Relaxed structures from a DFT study of Hf in place of Zr at the 180° domain wall on (100) in polar orthorhombic (Pca21) ZrO2

They can include metastable forms and reference structures, such as a clean host or a free molecule. Learned potentials proposed many of the starting structures, and made any amorphous part.

The defect with the wall at one place (HfO128Zr63), relaxed in r2SCAN+rVV10:
192
Lattice="5.0826 5.0604 0 -5.0826 5.0604 0 -0.0706 -0.079 42.0612" pbc="T T T"
Zr 0.071 4.959 0.166
Zr 0.072 10.02 0.166
O -2.804 5.821 0.613
O 2.279 5.821 0.613
O -1.264 3.434 1.271
O -1.264 8.494 1.271
O 1.276 3.623 1.374
O 1.276 8.683 1.374
O -0.474 0.784 1.968
O -0.474 5.845 1.968
Zr -2.446 4.925 2.461
Zr 2.636 4.926 2.461
Zr 0.05 2.58 2.791
Zr 0.05 7.641 2.791
O -3.114 6.673 3.269
O 1.969 6.674 3.269
O -1.196 3.964 3.876
O 3.886 3.964 3.876
O -3.743 3.944 4.019
O 1.34 3.944 4.019
O -0.61 1.592 4.565
O -0.61 6.652 4.565
Zr -2.475 2.576 5.086
Zr -2.475 7.637 5.086
Zr 0.067 4.926 5.42
Zr 0.067 9.987 5.42
O -3.157 5.917 5.934
O 1.925 5.916 5.933
O -1.2 3.55 6.488
O -1.2 8.611 6.488
O 1.341 3.556 6.658
O 1.341 8.616 6.658
O -0.62 0.857 7.198
O -0.62 5.917 7.199
Zr -2.475 4.928 7.723
Zr 2.608 4.928 7.723
Zr 0.065 2.574 8.053
Zr 0.065 7.634 8.053
O -3.162 6.645 8.576
O 1.921 6.645 8.576
O -1.201 3.948 9.117
O 3.882 3.948 9.117
O -3.742 3.95 9.29
O 1.34 3.95 9.29
O -0.619 1.585 9.838
O -0.619 6.645 9.838
Zr -2.477 2.574 10.357
Zr -2.477 7.635 10.357
Zr 0.068 4.928 10.688
Zr 0.068 9.988 10.688
O -3.154 5.912 11.208
O 1.928 5.912 11.208
O -1.2 3.556 11.752
O -1.2 8.617 11.752
O 1.34 3.548 11.914
O 1.34 8.608 11.914
O -0.6 0.846 12.493
O -0.599 5.906 12.493
Zr -2.476 4.925 12.99
Zr 2.607 4.924 12.99
Zr 0.074 2.578 13.321
Zr 0.074 7.638 13.321
O -3.116 6.679 13.818
O 1.967 6.679 13.818
O -1.212 3.927 14.393
O 3.87 3.927 14.393
O -3.755 3.98 14.515
O 1.327 3.98 14.516
O -0.494 1.637 15.179
O -0.494 6.697 15.179
Zr -2.483 2.563 15.613
Zr -2.483 7.624 15.614
Zr 0.092 4.908 15.935
Zr 0.093 9.968 15.935
O -2.83 5.768 16.341
O 2.253 5.768 16.341
O 1.242 3.34 17.084
O -1.299 3.666 17.084
O 1.242 8.4 17.084
O -1.299 8.726 17.084
O 0.232 0.708 17.828
O 0.232 5.769 17.827
Zr -2.691 4.908 18.233
Zr 2.392 4.908 18.233
Zr -0.116 2.563 18.555
Zr -0.116 7.624 18.556
O -2.105 6.697 18.989
O 2.978 6.696 18.989
O -3.926 3.98 19.653
O 1.157 3.979 19.652
O -1.386 3.926 19.776
O 3.696 3.927 19.776
O 0.518 1.618 20.351
O 0.517 6.678 20.35
Zr 2.41 2.578 20.849
Zr 2.41 7.638 20.848
Zr -0.123 4.924 21.178
Zr -0.123 9.986 21.178
O -1.998 5.907 21.675
O 3.085 5.907 21.675
O 1.144 3.548 22.254
O 1.144 8.608 22.254
O -1.399 3.557 22.417
O -1.399 8.618 22.417
O 0.557 0.851 22.959
O 0.557 5.912 22.957
Zr -2.666 4.927 23.481
Zr 2.415 4.928 23.481
Zr -0.122 2.573 23.812
Zr -0.121 7.635 23.809
O -1.976 6.643 24.33
O 3.105 6.643 24.331
O -3.938 3.949 24.878
O 1.144 3.949 24.876
O -1.398 3.944 25.054
O 3.685 3.944 25.055
O 0.569 1.581 25.586
O 0.571 6.643 25.582
Zr -2.665 2.573 26.117
Zr 2.419 2.572 26.116
Zr -0.122 4.933 26.444
Zr -0.119 9.986 26.445
O -1.976 5.916 26.966
O 3.116 5.92 26.971
O 1.143 3.56 27.504
O 1.137 8.607 27.513
O -1.399 3.557 27.691
O -1.394 8.61 27.695
O 0.579 0.865 28.215
O 0.571 5.935 28.215
Zr 2.419 4.933 28.747
Zr -2.661 4.931 28.75
Zr -0.119 2.575 29.073
Hf -0.124 7.638 29.08
O -1.948 6.64 29.601
O 3.126 6.635 29.61
O -3.94 3.939 30.129
O 1.147 3.946 30.136
O -1.396 3.945 30.323
O 3.692 3.941 30.316
O 0.588 1.575 30.846
O 0.572 6.643 30.84
Zr -2.661 2.572 31.381
Zr 2.426 2.572 31.381
Zr -0.118 4.932 31.706
Zr -0.118 9.99 31.705
O -1.964 5.923 32.239
O 3.117 5.922 32.237
O 1.146 3.559 32.768
O 1.145 8.62 32.768
O -1.396 3.556 32.953
O -1.395 8.616 32.952
O 0.574 0.863 33.487
O 0.576 5.926 33.484
Zr -2.66 4.929 34.016
Zr 2.424 4.929 34.015
Zr -0.121 2.574 34.343
Zr -0.121 7.635 34.343
O -1.97 6.644 34.872
O 3.112 6.644 34.872
O -3.937 3.946 35.406
O 1.146 3.946 35.406
O -1.395 3.952 35.581
O 3.687 3.952 35.581
O 0.565 1.585 36.132
O 0.565 6.644 36.132
Zr -2.662 2.576 36.648
Zr 2.421 2.577 36.648
Zr -0.12 4.927 36.981
Zr -0.12 9.988 36.982
O -1.984 5.912 37.504
O 3.099 5.912 37.504
O 1.147 3.56 38.047
O 1.147 8.62 38.047
O -1.399 3.539 38.192
O -1.399 8.6 38.192
O 0.52 0.83 38.798
O 0.52 5.891 38.798
Zr -2.646 4.923 39.277
Zr 2.437 4.923 39.277
Zr -0.149 2.577 39.607
Zr -0.149 7.638 39.607
O -2.12 6.718 40.101
O 2.963 6.718 40.101
O -3.872 3.88 40.692
O 1.211 3.88 40.693
O -1.331 4.068 40.797
O 3.751 4.068 40.797
O 0.211 1.681 41.454
O 0.212 6.741 41.454
Zr -2.668 2.543 41.902
Zr 2.415 2.543 41.902

The defect with the wall at one place (HfO128Zr63), relaxed in r2SCAN+rVV10:
192
Lattice="5.0826 5.0604 0 -5.0826 5.0604 0 -0.0706 -0.079 42.0612" pbc="T T T"
Zr 0.092 4.951 0.167
Zr 0.092 10.012 0.167
O -2.787 5.814 0.614
O 2.295 5.814 0.614
O -1.244 3.427 1.27
O -1.244 8.488 1.271
O 1.297 3.614 1.376
O 1.297 8.674 1.376
O -0.455 0.777 1.968
O -0.455 5.838 1.968
Zr -2.426 4.918 2.462
Zr 2.656 4.918 2.462
Zr 0.071 2.572 2.792
Zr 0.07 7.633 2.792
O -3.095 6.665 3.271
O 1.988 6.665 3.271
O -1.176 3.956 3.876
O 3.907 3.956 3.877
O -3.722 3.936 4.021
O 1.36 3.936 4.021
O -0.591 1.584 4.565
O -0.591 6.644 4.565
Zr -2.455 2.568 5.088
Zr -2.455 7.629 5.088
Zr 0.087 4.919 5.421
Zr 0.087 9.98 5.421
O -3.139 5.911 5.936
O 1.944 5.91 5.936
O -1.179 3.542 6.488
O -1.18 8.603 6.489
O 1.362 3.55 6.663
O 1.363 8.611 6.663
O -0.604 0.85 7.197
O -0.603 5.911 7.196
Zr -2.453 4.921 7.726
Zr 2.628 4.921 7.726
Zr 0.085 2.565 8.055
Zr 0.084 7.626 8.053
O -3.147 6.633 8.582
O 1.934 6.633 8.581
O -1.18 3.94 9.117
O 3.902 3.941 9.12
O -3.721 3.936 9.302
O 1.362 3.936 9.301
O -0.609 1.572 9.83
O -0.611 6.633 9.826
Zr -2.455 2.565 10.362
Zr -2.455 7.625 10.363
Zr 0.086 4.927 10.689
Zr 0.082 9.979 10.689
O -3.154 5.913 11.219
O 1.937 5.91 11.214
O -1.179 3.554 11.748
O -1.174 8.6 11.757
O 1.363 3.55 11.937
O 1.357 8.602 11.941
O -0.617 0.858 12.461
O -0.61 5.928 12.461
Zr -2.454 4.926 12.992
Zr 2.624 4.924 12.997
Zr 0.082 2.566 13.32
Hf 0.087 7.631 13.325
O 1.91 6.631 13.848
O -3.162 6.627 13.856
O -1.183 3.938 14.381
O 3.904 3.931 14.374
O -3.729 3.931 14.563
O 1.36 3.935 14.571
O -0.626 1.566 15.09
O -0.611 6.635 15.085
Zr -2.462 2.565 15.627
Zr -2.456 7.625 15.626
Zr -5.001 4.923 15.952
Zr 0.081 4.925 15.952
O -3.157 5.915 16.484
O 1.925 5.917 16.486
O -1.183 3.55 17.012
O -1.182 8.612 17.012
O 1.359 3.55 17.201
O 1.358 8.61 17.2
O -0.615 0.857 17.728
O -0.618 5.919 17.725
Zr -2.46 4.922 18.261
Zr 2.623 4.922 18.262
Zr 0.082 2.566 18.587
Zr 0.082 7.626 18.588
O -3.156 6.631 19.12
O 1.926 6.631 19.12
O -1.182 3.937 19.648
O 3.901 3.937 19.648
O -3.724 3.938 19.834
O 1.359 3.938 19.834
O -0.613 1.571 20.365
O -0.613 6.631 20.364
Zr -2.459 2.565 20.896
Zr -2.459 7.625 20.896
Zr -4.999 4.922 21.223
Zr 0.084 4.921 21.223
O -3.151 5.912 21.752
O 1.932 5.913 21.752
O -1.182 3.55 22.284
O -1.182 8.61 22.284
O 1.359 3.546 22.463
O 1.359 8.606 22.463
O -0.604 0.852 23.007
O -0.605 5.913 23.007
Zr -2.459 4.92 23.529
Zr 2.624 4.92 23.529
Zr 0.087 2.567 23.858
Zr 0.087 7.627 23.858
O -3.138 6.642 24.381
O 1.945 6.642 24.38
O -1.181 3.937 24.921
O 3.901 3.937 24.921
O -3.724 3.946 25.085
O 1.359 3.946 25.085
O -0.582 1.587 25.663
O -0.582 6.647 25.663
Zr -2.457 2.569 26.161
Zr -2.457 7.63 26.161
Zr -4.989 4.916 26.491
Zr 0.094 4.916 26.491
O -3.097 5.876 26.988
O 1.986 5.876 26.988
O -1.193 3.568 27.562
O -1.193 8.628 27.562
O 1.347 3.514 27.687
O 1.347 8.575 27.687
O -0.474 0.798 28.35
O -0.474 5.858 28.35
Zr -2.463 4.931 28.784
Zr 2.619 4.931 28.784
Zr 0.112 2.586 29.106
Zr 0.112 7.646 29.106
O -2.811 6.786 29.512
O 2.271 6.786 29.512
O -1.279 3.829 30.254
O 3.804 3.829 30.254
O -3.82 4.154 30.256
O 1.262 4.154 30.256
O 0.25 1.725 30.999
O 0.25 6.786 30.999
Zr -2.67 2.586 31.404
Zr 2.412 2.586 31.404
Zr -0.096 4.931 31.727
Zr -0.095 9.991 31.727
O -2.087 5.856 32.159
O 2.996 5.856 32.159
O 1.178 3.514 32.825
O 1.177 8.575 32.825
O -1.365 3.565 32.943
O -1.365 8.626 32.943
O 0.533 0.814 33.526
O 0.533 5.875 33.526
Zr -2.651 4.915 34.019
Zr 2.432 4.915 34.019
Zr -0.104 2.57 34.35
Zr -0.104 7.63 34.35
O -1.985 6.653 34.843
O 3.097 6.653 34.843
O -3.918 3.946 35.428
O 1.165 3.946 35.428
O -1.377 3.944 35.578
O 3.706 3.944 35.578
O 0.565 1.587 36.143
O 0.564 6.648 36.143
Zr -2.648 2.569 36.648
Zr 2.435 2.57 36.648
Zr -0.102 4.917 36.985
Zr -0.101 9.977 36.985
O -1.977 5.898 37.494
O 3.106 5.898 37.494
O 1.167 3.547 38.056
O 1.167 8.608 38.056
O -1.38 3.53 38.19
O -1.38 8.59 38.19
O 0.531 0.817 38.801
O 0.532 5.878 38.802
Zr -2.627 4.913 39.277
Zr 2.455 4.913 39.277
Zr -0.13 2.569 39.608
Zr -0.13 7.63 39.608
O -2.106 6.711 40.097
O 2.977 6.711 40.098
O -3.852 3.872 40.696
O 1.231 3.873 40.696
O -1.311 4.061 40.796
O 3.771 4.061 40.796
O 0.225 1.673 41.456
O 0.224 6.734 41.456
Zr -2.646 2.535 41.902
Zr 2.436 2.535 41.902

The defect with the wall at one place (HfO128Zr63), relaxed in r2SCAN+rVV10:
192
Lattice="5.0826 5.0604 0 -5.0826 5.0604 0 -0.0706 -0.079 42.0612" pbc="T T T"
Zr 0.073 4.958 0.166
Zr 0.072 10.018 0.166
O -2.804 5.82 0.613
O 2.278 5.82 0.613
O -1.264 3.433 1.271
O -1.264 8.493 1.271
O 1.277 3.621 1.375
O 1.277 8.681 1.375
O -0.474 0.783 1.967
O -0.473 5.844 1.968
Zr -2.446 4.924 2.461
Zr 2.637 4.924 2.461
Zr 0.051 2.579 2.791
Zr 0.051 7.639 2.791
O -3.113 6.672 3.27
O 1.97 6.672 3.269
O -1.196 3.962 3.877
O 3.887 3.962 3.877
O -3.742 3.942 4.019
O 1.341 3.942 4.019
O -0.609 1.59 4.566
O -0.609 6.651 4.566
Zr -2.475 2.575 5.087
Zr -2.475 7.635 5.087
Zr 0.068 4.925 5.421
Zr 0.068 9.985 5.421
O -3.156 5.915 5.934
O 1.926 5.915 5.934
O -1.2 3.549 6.488
O -1.2 8.609 6.488
O 1.342 3.554 6.659
O 1.342 8.615 6.659
O -0.62 0.855 7.199
O -0.619 5.916 7.199
Zr -2.474 4.927 7.724
Zr 2.609 4.927 7.724
Zr 0.065 2.573 8.054
Zr 0.065 7.633 8.054
O -3.162 6.643 8.577
O 1.921 6.643 8.577
O -1.2 3.947 9.119
O 3.883 3.947 9.119
O -3.742 3.948 9.292
O 1.341 3.948 9.292
O -0.618 1.583 9.839
O -0.618 6.644 9.839
Zr -2.476 2.573 10.359
Zr -2.476 7.633 10.359
Zr 0.069 4.926 10.69
Zr 0.069 9.986 10.69
O -3.154 5.91 11.21
O 1.929 5.91 11.21
O -1.2 3.555 11.754
O -1.2 8.615 11.754
O 1.34 3.546 11.916
O 1.34 8.607 11.916
O -0.599 0.844 12.495
O -0.599 5.905 12.495
Zr -2.475 4.923 12.992
Zr 2.607 4.923 12.992
Zr 0.074 2.577 13.323
Zr 0.074 7.637 13.323
O -3.115 6.677 13.82
O 1.968 6.677 13.82
O -1.212 3.925 14.395
O 3.871 3.926 14.395
O -3.755 3.978 14.519
O 1.328 3.978 14.518
O -0.493 1.635 15.182
O -0.493 6.696 15.182
Zr -2.482 2.562 15.616
Zr -2.483 7.622 15.616
Zr 0.092 4.906 15.939
Zr 0.093 9.967 15.939
O -2.829 5.767 16.345
O 2.252 5.768 16.345
O 1.242 3.338 17.087
O -1.299 3.663 17.087
O 1.243 8.399 17.088
O -1.299 8.725 17.087
O 0.232 0.706 17.831
O 0.23 5.767 17.83
Zr -2.689 4.907 18.237
Zr 2.392 4.907 18.237
Zr -0.115 2.561 18.56
Zr -0.115 7.623 18.557
O -2.105 6.696 18.992
O 2.978 6.695 18.994
O -3.924 3.979 19.658
O 1.157 3.979 19.656
O -1.386 3.924 19.78
O 3.698 3.925 19.78
O 0.518 1.616 20.354
O 0.519 6.678 20.35
Zr 2.411 2.577 20.852
Zr 2.41 7.637 20.853
Zr -0.122 4.928 21.182
Zr -0.119 9.981 21.182
O -2.002 5.901 21.673
O 3.089 5.902 21.677
O 1.145 3.552 22.255
O 1.14 8.598 22.264
O -1.398 3.556 22.421
O -1.393 8.608 22.425
O 0.565 0.853 22.959
O 0.557 5.924 22.958
Zr -2.663 4.929 23.483
Zr 2.416 4.93 23.479
Zr -0.117 2.573 23.81
Hf -0.122 7.639 23.814
O -1.955 6.642 24.326
O 3.116 6.639 24.332
O -3.938 3.942 24.868
O 1.149 3.949 24.875
O 3.694 3.939 25.047
O -1.395 3.943 25.055
O 0.584 1.578 25.581
O 0.57 6.646 25.575
Zr -2.662 2.572 26.111
Zr 2.427 2.572 26.112
Zr -0.116 4.931 26.439
Zr -0.116 9.989 26.439
O -1.964 5.923 26.97
O 3.119 5.921 26.967
O 1.148 3.556 27.501
O 1.148 8.617 27.501
O -1.393 3.558 27.687
O -1.393 8.617 27.686
O 0.578 0.862 28.215
O 0.581 5.925 28.212
Zr -2.658 4.929 28.748
Zr 2.425 4.929 28.747
Zr -0.117 2.573 29.073
Zr -0.116 7.633 29.074
O -1.961 6.639 29.606
O 3.12 6.639 29.605
O -3.935 3.945 30.135
O 1.148 3.945 30.135
O -1.394 3.945 30.321
O 3.689 3.945 30.321
O 0.579 6.638 30.85
O 0.579 1.579 30.851
Zr -2.658 2.572 31.383
Zr 2.424 2.572 31.382
Zr -0.117 4.929 31.709
Zr -0.117 9.99 31.709
O -1.964 5.922 32.24
O 3.119 5.922 32.24
O 1.147 3.557 32.771
O 1.147 8.617 32.77
O -1.394 3.554 32.953
O -1.394 8.615 32.953
O 0.575 0.861 33.489
O 0.575 5.922 33.489
Zr -2.658 4.928 34.017
Zr 2.424 4.928 34.017
Zr -0.12 2.573 34.345
Zr -0.12 7.633 34.345
O -1.97 6.643 34.873
O 3.113 6.643 34.873
O -3.936 3.944 35.407
O 1.146 3.944 35.407
O -1.394 3.951 35.582
O 3.688 3.951 35.582
O 0.565 1.583 36.133
O 0.565 6.644 36.133
Zr -2.661 2.575 36.648
Zr 2.421 2.575 36.648
Zr -0.12 4.926 36.982
Zr -0.119 9.986 36.982
O -1.983 5.91 37.504
O 3.099 5.91 37.504
O 1.148 3.558 38.048
O 1.148 8.618 38.048
O -1.399 3.538 38.192
O -1.399 8.598 38.192
O 0.52 0.829 38.798
O 0.52 5.889 38.798
Zr -2.645 4.921 39.277
Zr 2.438 4.921 39.278
Zr -0.149 2.576 39.608
Zr -0.149 7.636 39.607
O -2.12 6.717 40.1
O 2.963 6.716 40.101
O -3.871 3.879 40.693
O 1.211 3.879 40.693
O -1.331 4.067 40.797
O 3.752 4.067 40.797
O 0.212 1.679 41.454
O 0.21 6.74 41.455
Zr -2.667 2.542 41.902
Zr 2.416 2.542 41.902

The defect with the wall at one place (HfO128Zr63), relaxed in r2SCAN+rVV10:
192
Lattice="5.0826 5.0604 0 -5.0826 5.0604 0 -0.0706 -0.079 42.0612" pbc="T T T"
Zr 0.073 4.959 0.167
Zr 0.073 10.019 0.167
O -2.804 5.821 0.614
O 2.278 5.821 0.613
O -1.263 3.434 1.271
O -1.263 8.494 1.271
O 1.278 3.622 1.375
O 1.278 8.683 1.375
O -0.473 0.784 1.968
O -0.473 5.845 1.968
Zr -2.445 4.925 2.461
Zr 2.638 4.926 2.461
Zr 0.052 2.58 2.791
Zr 0.051 7.64 2.791
O -3.113 6.673 3.27
O 1.97 6.673 3.269
O -1.195 3.963 3.876
O 3.888 3.963 3.876
O -3.741 3.943 4.02
O 1.341 3.943 4.02
O -0.61 1.591 4.565
O -0.61 6.651 4.565
Zr -2.474 2.575 5.087
Zr -2.474 7.636 5.087
Zr 0.068 4.926 5.421
Zr 0.068 9.987 5.421
O -3.158 5.917 5.935
O 1.925 5.917 5.935
O -1.199 3.55 6.488
O -1.199 8.61 6.488
O 1.343 3.556 6.661
O 1.343 8.617 6.661
O -0.622 0.858 7.197
O -0.622 5.918 7.197
Zr -2.473 4.928 7.725
Zr 2.609 4.928 7.724
Zr 0.065 2.573 8.053
Zr 0.065 7.634 8.053
O -3.166 6.641 8.58
O 1.917 6.642 8.579
O -1.2 3.947 9.117
O 3.883 3.947 9.117
O -3.741 3.946 9.297
O 1.342 3.946 9.297
O -0.625 1.581 9.832
O -0.625 6.642 9.832
Zr -2.476 2.573 10.361
Zr -2.476 7.633 10.361
Zr 0.066 4.928 10.689
Zr 0.066 9.989 10.689
O -3.165 5.919 11.217
O 1.917 5.919 11.217
O -1.199 3.556 11.752
O -1.199 8.616 11.752
O 1.341 3.553 11.93
O 1.341 8.613 11.929
O -0.62 0.858 12.475
O -0.62 5.918 12.475
Zr -2.476 4.928 12.995
Zr 2.607 4.928 12.995
Zr 0.069 2.574 13.325
Zr 0.069 7.634 13.326
O -3.155 6.649 13.847
O 1.928 6.65 13.847
O -1.199 3.945 14.389
O 3.883 3.945 14.389
O -3.742 3.954 14.553
O 1.341 3.953 14.553
O -0.6 1.595 15.131
O -0.599 6.655 15.131
Zr -2.475 2.577 15.628
Zr -2.475 7.637 15.629
Zr 0.075 4.923 15.959
Zr 0.075 9.984 15.959
O -3.115 5.883 16.456
O 1.967 5.884 16.456
O -1.211 3.574 17.031
O -1.212 8.636 17.031
O 1.328 3.522 17.155
O 1.328 8.583 17.155
O -0.492 0.805 17.818
O -0.493 5.864 17.817
Zr -2.481 4.938 18.253
Zr 2.6 4.939 18.252
Zr 0.094 2.594 18.576
Zr 0.092 7.654 18.572
O -2.827 6.794 18.979
O 2.254 6.793 18.981
O -1.299 3.834 19.724
O 3.784 3.836 19.723
O -3.839 4.16 19.725
O 1.243 4.162 19.723
O 0.236 1.731 20.466
O 0.23 6.794 20.462
Zr 2.394 2.593 20.872
Zr 2.39 7.653 20.873
Zr -0.115 4.942 21.195
Zr -0.112 9.996 21.194
O -2.107 5.862 21.624
O 2.983 5.862 21.625
O 1.159 3.527 22.29
O 1.153 8.574 22.298
O -1.386 3.575 22.414
O -1.38 8.628 22.42
O 0.525 0.826 22.987
O 0.52 5.898 22.984
Zr -2.669 4.926 23.485
Zr 2.411 4.927 23.482
Zr -0.119 2.578 23.813
Hf -0.124 7.643 23.818
O -1.976 6.655 24.307
O 3.095 6.653 24.312
O -3.938 3.947 24.881
O 1.149 3.955 24.888
O 3.694 3.94 25.046
O -1.395 3.944 25.053
O 0.572 1.587 25.589
O 0.558 6.654 25.582
Zr -2.665 2.574 26.111
Zr 2.424 2.575 26.112
Zr -0.116 4.931 26.441
Zr -0.116 9.99 26.442
O -1.972 5.921 26.963
O 3.111 5.919 26.961
O 1.149 3.555 27.507
O 1.149 8.616 27.507
O -1.393 3.558 27.686
O -1.393 8.618 27.686
O 0.574 0.86 28.219
O 0.576 5.923 28.216
Zr -2.659 4.93 28.748
Zr 2.424 4.929 28.747
Zr -0.117 2.575 29.075
Zr -0.116 7.635 29.076
O -1.964 6.641 29.604
O 3.118 6.641 29.603
O -3.934 3.947 30.138
O 1.148 3.948 30.137
O -1.393 3.946 30.321
O 3.689 3.946 30.32
O 0.578 1.581 30.853
O 0.577 6.641 30.852
Zr -2.658 2.573 31.383
Zr 2.424 2.574 31.383
Zr -0.117 4.93 31.71
Zr -0.117 9.991 31.71
O -1.965 5.922 32.24
O 3.118 5.922 32.24
O 1.148 3.558 32.772
O 1.148 8.618 32.772
O -1.393 3.555 32.954
O -1.394 8.616 32.954
O 0.575 0.862 33.49
O 0.575 5.923 33.49
Zr -2.658 4.929 34.017
Zr 2.425 4.929 34.017
Zr -0.12 2.574 34.346
Zr -0.12 7.634 34.346
O -1.97 6.645 34.873
O 3.112 6.645 34.874
O -3.936 3.945 35.408
O 1.147 3.945 35.408
O -1.394 3.952 35.582
O 3.689 3.952 35.582
O 0.565 1.585 36.134
O 0.565 6.645 36.134
Zr -2.661 2.576 36.649
Zr 2.422 2.576 36.649
Zr -0.119 4.927 36.983
Zr -0.119 9.987 36.983
O -1.983 5.911 37.504
O 3.099 5.911 37.504
O 1.148 3.559 38.049
O 1.148 8.62 38.049
O -1.398 3.539 38.193
O -1.398 8.599 38.193
O 0.52 0.83 38.799
O 0.521 5.89 38.799
Zr -2.645 4.922 39.278
Zr 2.438 4.922 39.278
Zr -0.148 2.577 39.608
Zr -0.148 7.637 39.608
O -2.12 6.718 40.101
O 2.963 6.718 40.101
O -3.871 3.88 40.694
O 1.212 3.88 40.693
O -1.33 4.068 40.798
O 3.753 4.068 40.798
O 0.211 1.681 41.455
O 0.211 6.741 41.455
Zr -2.666 2.543 41.902
Zr 2.416 2.543 41.903

The defect with the wall at one place (HfO128Zr63), relaxed in r2SCAN+rVV10:
192
Lattice="5.0826 5.0604 0 -5.0826 5.0604 0 -0.0706 -0.079 42.0612" pbc="T T T"
Zr 0.073 4.959 0.166
Zr 0.073 10.019 0.166
O -2.804 5.821 0.613
O 2.279 5.821 0.613
O -1.263 3.434 1.271
O -1.263 8.494 1.271
O 1.278 3.622 1.375
O 1.278 8.682 1.375
O -0.473 0.784 1.968
O -0.473 5.845 1.967
Zr -2.445 4.925 2.461
Zr 2.638 4.925 2.461
Zr 0.052 2.579 2.791
Zr 0.051 7.64 2.791
O -3.113 6.672 3.27
O 1.97 6.672 3.27
O -1.194 3.963 3.876
O 3.888 3.963 3.876
O -3.741 3.943 4.02
O 1.342 3.943 4.02
O -0.61 1.591 4.564
O -0.609 6.651 4.564
Zr -2.474 2.575 5.087
Zr -2.473 7.636 5.087
Zr 0.068 4.926 5.421
Zr 0.068 9.986 5.421
O -3.158 5.918 5.936
O 1.925 5.918 5.935
O -1.198 3.55 6.487
O -1.198 8.61 6.487
O 1.343 3.557 6.662
O 1.343 8.617 6.662
O -0.622 0.858 7.196
O -0.622 5.918 7.196
Zr -2.473 4.928 7.725
Zr 2.61 4.928 7.725
Zr 0.066 2.573 8.054
Zr 0.066 7.633 8.054
O -3.167 6.64 8.581
O 1.916 6.64 8.581
O -1.199 3.947 9.117
O 3.884 3.947 9.117
O -3.74 3.945 9.3
O 1.343 3.945 9.3
O -0.627 1.58 9.831
O -0.628 6.64 9.831
Zr -2.475 2.572 10.362
Zr -2.475 7.633 10.362
Zr 0.066 4.929 10.69
Zr 0.066 9.989 10.69
O -3.169 5.922 11.22
O 1.913 5.922 11.22
O -1.199 3.556 11.752
O -1.199 8.616 11.752
O 1.342 3.555 11.936
O 1.342 8.616 11.935
O -0.627 0.861 12.469
O -0.627 5.922 12.469
Zr -2.475 4.929 12.998
Zr 2.607 4.928 12.999
Zr 0.067 2.573 13.326
Zr 0.067 7.633 13.326
O -3.166 6.643 13.855
O 1.917 6.642 13.855
O -1.199 3.945 14.388
O 3.884 3.945 14.389
O -3.741 3.949 14.567
O 1.342 3.948 14.567
O -0.62 1.582 15.112
O -0.62 6.643 15.112
Zr -2.475 2.574 15.633
Zr -2.476 7.634 15.633
Zr 0.07 4.927 15.963
Zr 0.07 9.988 15.963
O -3.154 5.912 16.485
O 1.928 5.912 16.486
O -1.199 3.556 17.026
O -1.199 8.617 17.027
O 1.342 3.548 17.19
O 1.342 8.608 17.19
O -0.599 0.845 17.769
O -0.599 5.906 17.767
Zr -2.474 4.924 18.266
Zr 2.608 4.925 18.266
Zr 0.076 2.578 18.596
Zr 0.075 7.638 18.596
O -3.112 6.679 19.092
O 1.968 6.679 19.095
O -1.212 3.925 19.669
O 3.871 3.926 19.67
O -3.755 3.979 19.793
O 1.329 3.98 19.791
O -0.486 1.638 20.455
O -0.494 6.694 20.45
Zr -2.48 2.564 20.89
Zr -2.481 7.621 20.888
Zr -4.992 4.905 21.21
Zr 0.097 4.911 21.212
O -2.831 5.765 21.614
O 2.276 5.761 21.611
O 1.245 3.34 22.358
O -1.297 3.67 22.36
O 1.242 8.39 22.364
O -1.291 8.711 22.368
O 0.235 0.707 23.101
O 0.247 5.783 23.091
Zr -2.691 4.909 23.505
Zr 2.397 4.91 23.505
Zr -0.113 2.564 23.826
Hf -0.119 7.628 23.829
O -2.08 6.695 24.256
O 2.99 6.695 24.262
O -3.929 3.97 24.914
O 1.16 3.98 24.922
O -1.384 3.926 25.047
O 3.705 3.922 25.042
O 0.533 1.614 25.616
O 0.519 6.68 25.609
Zr -2.672 2.577 26.114
Zr 2.418 2.578 26.115
Zr -0.118 4.927 26.444
Zr -0.118 9.986 26.446
O -1.993 5.907 26.944
O 3.09 5.906 26.941
O 1.149 3.549 27.52
O 1.148 8.611 27.519
O -1.394 3.558 27.684
O -1.394 8.618 27.684
O 0.561 0.853 28.226
O 0.564 5.916 28.222
Zr -2.662 4.928 28.747
Zr 2.42 4.928 28.747
Zr -0.117 2.575 29.076
Zr -0.117 7.635 29.078
O -1.972 6.644 29.597
O 3.109 6.644 29.596
O -3.934 3.949 30.142
O 1.148 3.95 30.142
O -1.394 3.946 30.32
O 3.689 3.946 30.319
O 0.573 1.583 30.855
O 0.572 6.643 30.854
Zr -2.659 2.574 31.382
Zr 2.423 2.574 31.382
Zr -0.118 4.929 31.711
Zr -0.117 9.99 31.71
O -1.968 5.921 32.238
O 3.115 5.921 32.238
O 1.148 3.556 32.774
O 1.148 8.616 32.773
O -1.394 3.555 32.953
O -1.394 8.615 32.953
O 0.573 0.861 33.491
O 0.573 5.921 33.49
Zr -2.658 4.929 34.017
Zr 2.424 4.928 34.017
Zr -0.12 2.574 34.346
Zr -0.12 7.634 34.345
O -1.971 6.645 34.872
O 3.111 6.645 34.873
O -3.936 3.945 35.408
O 1.147 3.946 35.408
O -1.394 3.952 35.581
O 3.688 3.952 35.581
O 0.565 1.585 36.134
O 0.565 6.645 36.134
Zr -2.661 2.576 36.649
Zr 2.422 2.576 36.649
Zr -0.119 4.926 36.983
Zr -0.119 9.987 36.983
O -1.983 5.911 37.504
O 3.099 5.911 37.504
O 1.148 3.559 38.049
O 1.148 8.619 38.049
O -1.398 3.539 38.192
O -1.398 8.599 38.192
O 0.521 0.829 38.798
O 0.52 5.89 38.799
Zr -2.644 4.922 39.278
Zr 2.438 4.922 39.277
Zr -0.148 2.577 39.608
Zr -0.148 7.637 39.608
O -2.119 6.717 40.101
O 2.963 6.718 40.1
O -3.871 3.88 40.693
O 1.212 3.88 40.693
O -1.33 4.068 40.797
O 3.753 4.068 40.797
O 0.211 1.681 41.455
O 0.212 6.741 41.454
Zr -2.666 2.542 41.902
Zr 2.417 2.543 41.902
